Relaxed structures from a DFT study of MoCl adsorbed on Mo/N-terminated β-Mo2N(001)

They can include metastable forms and reference structures, such as a clean host or a free molecule. Learned potentials proposed many of the starting structures, and made any amorphous part.

A slab (ClMo73N36), relaxed in rev-vdW-DF2 with the first 72 atoms held:
110
Lattice="12.0037 0 0 -3.0009 9.0027 0 0 0 27.5" pbc="T T F"
Mo 1.511 1.5 6
Mo 7.512 1.5 6
Mo -1.49 4.501 6
Mo 4.511 4.501 6
Mo 1.51 7.502 6
Mo 7.512 7.502 6
N 0.01 0 6.094
N 6.012 0 6.094
N 3.011 3.001 6.094
N 9.013 3.001 6.094
N 0.01 6.002 6.094
N 6.012 6.002 6.094
Mo 4.511 1.5 6.189
Mo 10.513 1.5 6.189
Mo 1.511 4.501 6.189
Mo 7.512 4.501 6.189
Mo -1.49 7.502 6.189
Mo 4.511 7.502 6.189
Mo 3.011 0 7.997
Mo 9.013 0 7.997
Mo 0.01 3.001 7.997
Mo 6.012 3.001 7.997
Mo 3.011 6.002 7.997
Mo 9.013 6.002 7.997
N 1.511 1.5 8.091
N 7.512 1.5 8.091
N -1.49 4.501 8.091
N 4.511 4.501 8.091
N 1.51 7.502 8.091
N 7.512 7.502 8.091
Mo 0.01 0 8.185
Mo 6.012 0 8.185
Mo 3.011 3.001 8.185
Mo 9.013 3.001 8.185
Mo 0.01 6.002 8.185
Mo 6.012 6.002 8.185
Mo 4.511 1.5 9.993
Mo 10.513 1.5 9.993
Mo 1.511 4.501 9.993
Mo 7.512 4.501 9.993
Mo -1.49 7.502 9.993
Mo 4.511 7.502 9.993
N 3.011 0 10.088
N 9.013 0 10.088
N 0.01 3.001 10.088
N 6.012 3.001 10.088
N 3.011 6.002 10.088
N 9.013 6.002 10.088
Mo 1.511 1.5 10.182
Mo 7.512 1.5 10.182
Mo -1.49 4.501 10.182
Mo 4.511 4.501 10.182
Mo 1.51 7.502 10.182
Mo 7.512 7.502 10.182
Mo 0.01 0 11.99
Mo 6.012 0 11.99
Mo 3.011 3.001 11.99
Mo 9.013 3.001 11.99
Mo 0.01 6.002 11.99
Mo 6.012 6.002 11.99
N 4.511 1.5 12.084
N 10.513 1.5 12.084
N 1.511 4.501 12.084
N 7.512 4.501 12.084
N -1.49 7.502 12.084
N 4.511 7.502 12.084
Mo 3.011 0 12.178
Mo 9.013 0 12.178
Mo 0.01 3.001 12.178
Mo 6.012 3.001 12.178
Mo 3.011 6.002 12.178
Mo 9.013 6.002 12.178
N 3.011 3 14.038
N 6.027 5.984 14.049
N 0.013 0.007 14.059
N 6.002 0.008 14.054
Mo 1.534 1.515 14.14
Mo 7.517 1.474 14.127
N 9.012 2.999 14.055
Mo 4.5 4.477 14.124
N -0.009 6.021 14.053
Mo 1.526 7.519 14.142
Mo 1.483 4.538 14.233
Mo 7.555 4.539 14.244
Mo 10.497 4.509 14.167
Mo -1.53 7.477 14.25
Mo 4.527 7.472 14.235
Mo 7.532 7.487 14.165
Mo 4.5 1.505 14.309
Mo 10.517 1.506 14.256
Mo -0.019 2.998 15.97
Mo 0.002 5.984 16.044
Mo 3.016 6.004 15.971
Mo 9.012 5.995 15.989
Mo 6.007 6.057 16.044
Mo 6.031 8.999 15.98
Mo 3.037 0.003 16.083
Mo 2.948 3.036 16.113
Mo 6.018 2.967 16.086
Mo 9.034 3.01 16.051
Mo 3.019 8.965 16.094
Mo 8.972 8.999 16.054
N 7.595 1.473 16.25
N 4.533 4.577 16.234
N 1.419 1.496 16.253
N 1.508 7.432 16.286
N -1.498 4.514 16.353
N 7.528 7.489 16.352
Mo 4.487 1.584 17.474
Cl 2.96 3.052 18.685

A slab (ClMo73N36), relaxed in rev-vdW-DF2 with the first 72 atoms held:
110
Lattice="12.0037 0 0 -3.0009 9.0027 0 0 0 27.5" pbc="T T F"
Mo 1.511 1.5 6
Mo 7.512 1.5 6
Mo -1.49 4.501 6
Mo 4.511 4.501 6
Mo 1.51 7.502 6
Mo 7.512 7.502 6
N 0.01 0 6.094
N 6.012 0 6.094
N 3.011 3.001 6.094
N 9.013 3.001 6.094
N 0.01 6.002 6.094
N 6.012 6.002 6.094
Mo 4.511 1.5 6.189
Mo 10.513 1.5 6.189
Mo 1.511 4.501 6.189
Mo 7.512 4.501 6.189
Mo -1.49 7.502 6.189
Mo 4.511 7.502 6.189
Mo 3.011 0 7.997
Mo 9.013 0 7.997
Mo 0.01 3.001 7.997
Mo 6.012 3.001 7.997
Mo 3.011 6.002 7.997
Mo 9.013 6.002 7.997
N 1.511 1.5 8.091
N 7.512 1.5 8.091
N -1.49 4.501 8.091
N 4.511 4.501 8.091
N 1.51 7.502 8.091
N 7.512 7.502 8.091
Mo 0.01 0 8.185
Mo 6.012 0 8.185
Mo 3.011 3.001 8.185
Mo 9.013 3.001 8.185
Mo 0.01 6.002 8.185
Mo 6.012 6.002 8.185
Mo 4.511 1.5 9.993
Mo 10.513 1.5 9.993
Mo 1.511 4.501 9.993
Mo 7.512 4.501 9.993
Mo -1.49 7.502 9.993
Mo 4.511 7.502 9.993
N 3.011 0 10.088
N 9.013 0 10.088
N 0.01 3.001 10.088
N 6.012 3.001 10.088
N 3.011 6.002 10.088
N 9.013 6.002 10.088
Mo 1.511 1.5 10.182
Mo 7.512 1.5 10.182
Mo -1.49 4.501 10.182
Mo 4.511 4.501 10.182
Mo 1.51 7.502 10.182
Mo 7.512 7.502 10.182
Mo 0.01 0 11.99
Mo 6.012 0 11.99
Mo 3.011 3.001 11.99
Mo 9.013 3.001 11.99
Mo 0.01 6.002 11.99
Mo 6.012 6.002 11.99
N 4.511 1.5 12.084
N 10.513 1.5 12.084
N 1.511 4.501 12.084
N 7.512 4.501 12.084
N -1.49 7.502 12.084
N 4.511 7.502 12.084
Mo 3.011 0 12.178
Mo 9.013 0 12.178
Mo 0.01 3.001 12.178
Mo 6.012 3.001 12.178
Mo 3.011 6.002 12.178
Mo 9.013 6.002 12.178
N 5.995 0.018 14.05
Mo 7.52 1.514 14.147
N 3.01 3.003 14.054
N 9.017 2.999 14.057
Mo -1.491 4.486 14.139
Mo 4.512 4.516 14.14
N 0.01 5.999 14.054
N 6.007 6.004 14.057
Mo 7.504 7.488 14.146
N -2.975 8.984 14.05
Mo 1.528 1.488 14.161
Mo 4.466 1.465 14.246
Mo 10.524 1.479 14.243
Mo -1.445 7.537 14.246
Mo 1.492 7.515 14.161
Mo 4.501 7.524 14.243
Mo 1.51 4.501 14.258
Mo 7.512 4.501 14.265
Mo -0.001 0.037 16.043
Mo 3.01 -0.001 15.991
Mo 9.012 -0.001 15.981
Mo 0.025 2.995 15.979
Mo 2.995 6.008 15.979
Mo 3.021 8.966 16.043
Mo 2.98 2.999 16.05
Mo 6.032 3.034 16.076
Mo 8.977 3.025 16.103
Mo 0.041 6.003 16.051
Mo 6.047 5.978 16.103
Mo 8.992 5.967 16.075
N 7.504 1.433 16.282
N 1.522 1.485 16.346
N -1.412 4.484 16.266
N 4.431 4.519 16.267
N 1.499 7.518 16.345
N 7.521 7.569 16.282
Mo 7.509 4.5 17.608
Cl 7.497 4.5 19.888

A slab (ClMo73N36), relaxed in rev-vdW-DF2 with the first 72 atoms held:
110
Lattice="12.0037 0 0 -3.0009 9.0027 0 0 0 27.5" pbc="T T F"
Mo 1.511 1.5 6
Mo 7.512 1.5 6
Mo -1.49 4.501 6
Mo 4.511 4.501 6
Mo 1.51 7.502 6
Mo 7.512 7.502 6
N 0.01 0 6.094
N 6.012 0 6.094
N 3.011 3.001 6.094
N 9.013 3.001 6.094
N 0.01 6.002 6.094
N 6.012 6.002 6.094
Mo 4.511 1.5 6.189
Mo 10.513 1.5 6.189
Mo 1.511 4.501 6.189
Mo 7.512 4.501 6.189
Mo -1.49 7.502 6.189
Mo 4.511 7.502 6.189
Mo 3.011 0 7.997
Mo 9.013 0 7.997
Mo 0.01 3.001 7.997
Mo 6.012 3.001 7.997
Mo 3.011 6.002 7.997
Mo 9.013 6.002 7.997
N 1.511 1.5 8.091
N 7.512 1.5 8.091
N -1.49 4.501 8.091
N 4.511 4.501 8.091
N 1.51 7.502 8.091
N 7.512 7.502 8.091
Mo 0.01 0 8.185
Mo 6.012 0 8.185
Mo 3.011 3.001 8.185
Mo 9.013 3.001 8.185
Mo 0.01 6.002 8.185
Mo 6.012 6.002 8.185
Mo 4.511 1.5 9.993
Mo 10.513 1.5 9.993
Mo 1.511 4.501 9.993
Mo 7.512 4.501 9.993
Mo -1.49 7.502 9.993
Mo 4.511 7.502 9.993
N 3.011 0 10.088
N 9.013 0 10.088
N 0.01 3.001 10.088
N 6.012 3.001 10.088
N 3.011 6.002 10.088
N 9.013 6.002 10.088
Mo 1.511 1.5 10.182
Mo 7.512 1.5 10.182
Mo -1.49 4.501 10.182
Mo 4.511 4.501 10.182
Mo 1.51 7.502 10.182
Mo 7.512 7.502 10.182
Mo 0.01 0 11.99
Mo 6.012 0 11.99
Mo 3.011 3.001 11.99
Mo 9.013 3.001 11.99
Mo 0.01 6.002 11.99
Mo 6.012 6.002 11.99
N 4.511 1.5 12.084
N 10.513 1.5 12.084
N 1.511 4.501 12.084
N 7.512 4.501 12.084
N -1.49 7.502 12.084
N 4.511 7.502 12.084
Mo 3.011 0 12.178
Mo 9.013 0 12.178
Mo 0.01 3.001 12.178
Mo 6.012 3.001 12.178
Mo 3.011 6.002 12.178
Mo 9.013 6.002 12.178
Mo 7.512 1.501 13.864
N 6.012 0.004 14.082
N 3.009 3.006 14.061
N 9.012 2.997 14.081
Mo 4.479 4.539 14.128
N 0.01 6.002 14.065
N 6.012 6.002 14.054
Mo 7.545 7.465 14.128
N -2.989 8.998 14.061
Mo 1.51 1.501 14.172
Mo -1.498 4.496 14.17
Mo 1.518 7.508 14.171
Mo 4.49 1.466 14.263
Mo 10.535 1.535 14.263
Mo 1.524 4.51 14.274
Mo 7.551 4.529 14.268
Mo -1.504 7.493 14.274
Mo 4.472 7.474 14.268
N 7.512 1.5 15.831
Mo 3.01 0.002 15.994
Mo 0.011 2.999 15.994
Mo 3.011 6.007 16.005
Mo 6.012 6.002 16.046
Mo 9.012 5.996 16.005
Mo 8.992 0.025 16.069
Mo 11.972 0.018 16.054
Mo 3.053 2.983 16.054
Mo 6.032 2.976 16.07
Mo 9.046 3.029 16.124
Mo 0.01 6.002 16.058
Mo 2.977 8.975 16.124
N 1.511 1.5 16.333
N 4.5 4.52 16.319
N 7.523 7.483 16.32
N -1.464 4.513 16.377
N 1.484 7.49 16.378
Mo 7.512 1.501 17.845
Cl 7.514 1.5 20.113

A slab (ClMo73N36), relaxed in rev-vdW-DF2 with the first 72 atoms held:
110
Lattice="12.0037 0 0 -3.0009 9.0027 0 0 0 27.5" pbc="T T F"
Mo 1.511 1.5 6
Mo 7.512 1.5 6
Mo -1.49 4.501 6
Mo 4.511 4.501 6
Mo 1.51 7.502 6
Mo 7.512 7.502 6
N 0.01 0 6.094
N 6.012 0 6.094
N 3.011 3.001 6.094
N 9.013 3.001 6.094
N 0.01 6.002 6.094
N 6.012 6.002 6.094
Mo 4.511 1.5 6.189
Mo 10.513 1.5 6.189
Mo 1.511 4.501 6.189
Mo 7.512 4.501 6.189
Mo -1.49 7.502 6.189
Mo 4.511 7.502 6.189
Mo 3.011 0 7.997
Mo 9.013 0 7.997
Mo 0.01 3.001 7.997
Mo 6.012 3.001 7.997
Mo 3.011 6.002 7.997
Mo 9.013 6.002 7.997
N 1.511 1.5 8.091
N 7.512 1.5 8.091
N -1.49 4.501 8.091
N 4.511 4.501 8.091
N 1.51 7.502 8.091
N 7.512 7.502 8.091
Mo 0.01 0 8.185
Mo 6.012 0 8.185
Mo 3.011 3.001 8.185
Mo 9.013 3.001 8.185
Mo 0.01 6.002 8.185
Mo 6.012 6.002 8.185
Mo 4.511 1.5 9.993
Mo 10.513 1.5 9.993
Mo 1.511 4.501 9.993
Mo 7.512 4.501 9.993
Mo -1.49 7.502 9.993
Mo 4.511 7.502 9.993
N 3.011 0 10.088
N 9.013 0 10.088
N 0.01 3.001 10.088
N 6.012 3.001 10.088
N 3.011 6.002 10.088
N 9.013 6.002 10.088
Mo 1.511 1.5 10.182
Mo 7.512 1.5 10.182
Mo -1.49 4.501 10.182
Mo 4.511 4.501 10.182
Mo 1.51 7.502 10.182
Mo 7.512 7.502 10.182
Mo 0.01 0 11.99
Mo 6.012 0 11.99
Mo 3.011 3.001 11.99
Mo 9.013 3.001 11.99
Mo 0.01 6.002 11.99
Mo 6.012 6.002 11.99
N 4.511 1.5 12.084
N 10.513 1.5 12.084
N 1.511 4.501 12.084
N 7.512 4.501 12.084
N -1.49 7.502 12.084
N 4.511 7.502 12.084
Mo 3.011 0 12.178
Mo 9.013 0 12.178
Mo 0.01 3.001 12.178
Mo 6.012 3.001 12.178
Mo 3.011 6.002 12.178
Mo 9.013 6.002 12.178
N 3.01 3.002 14.038
N 6.029 5.986 14.047
N 0.014 0.007 14.061
N 6 0.005 14.055
Mo 1.535 1.515 14.148
Mo 7.52 1.472 14.121
N 9.013 2.997 14.054
Mo 4.498 4.486 14.106
N -0.011 6.02 14.055
Mo 1.521 7.525 14.148
Mo 1.484 4.538 14.233
Mo 7.564 4.546 14.238
Mo 10.497 4.509 14.169
Mo 4.528 7.474 14.234
Mo 7.532 7.488 14.165
Mo 4.492 1.5 14.311
Mo 10.514 1.503 14.256
Mo -1.522 7.484 14.255
Mo -0.021 2.998 15.97
Mo 0.008 5.987 16.046
Mo 3.019 6.001 15.967
Mo 9.01 5.992 15.989
Mo 6.016 6.061 16.043
Mo 6.025 8.999 15.979
Mo 2.938 3.012 16.112
Mo 6.014 2.967 16.092
Mo 9.037 3.016 16.05
Mo 3.01 8.942 16.095
Mo 0.028 8.999 16.078
Mo 8.975 9.002 16.056
N 7.599 1.476 16.239
N 4.532 4.582 16.211
N 1.423 1.494 16.267
N 1.506 7.435 16.302
N -1.493 4.518 16.353
N 7.532 7.495 16.354
Mo 4.541 1.619 17.476
Cl 2.969 3.056 18.675
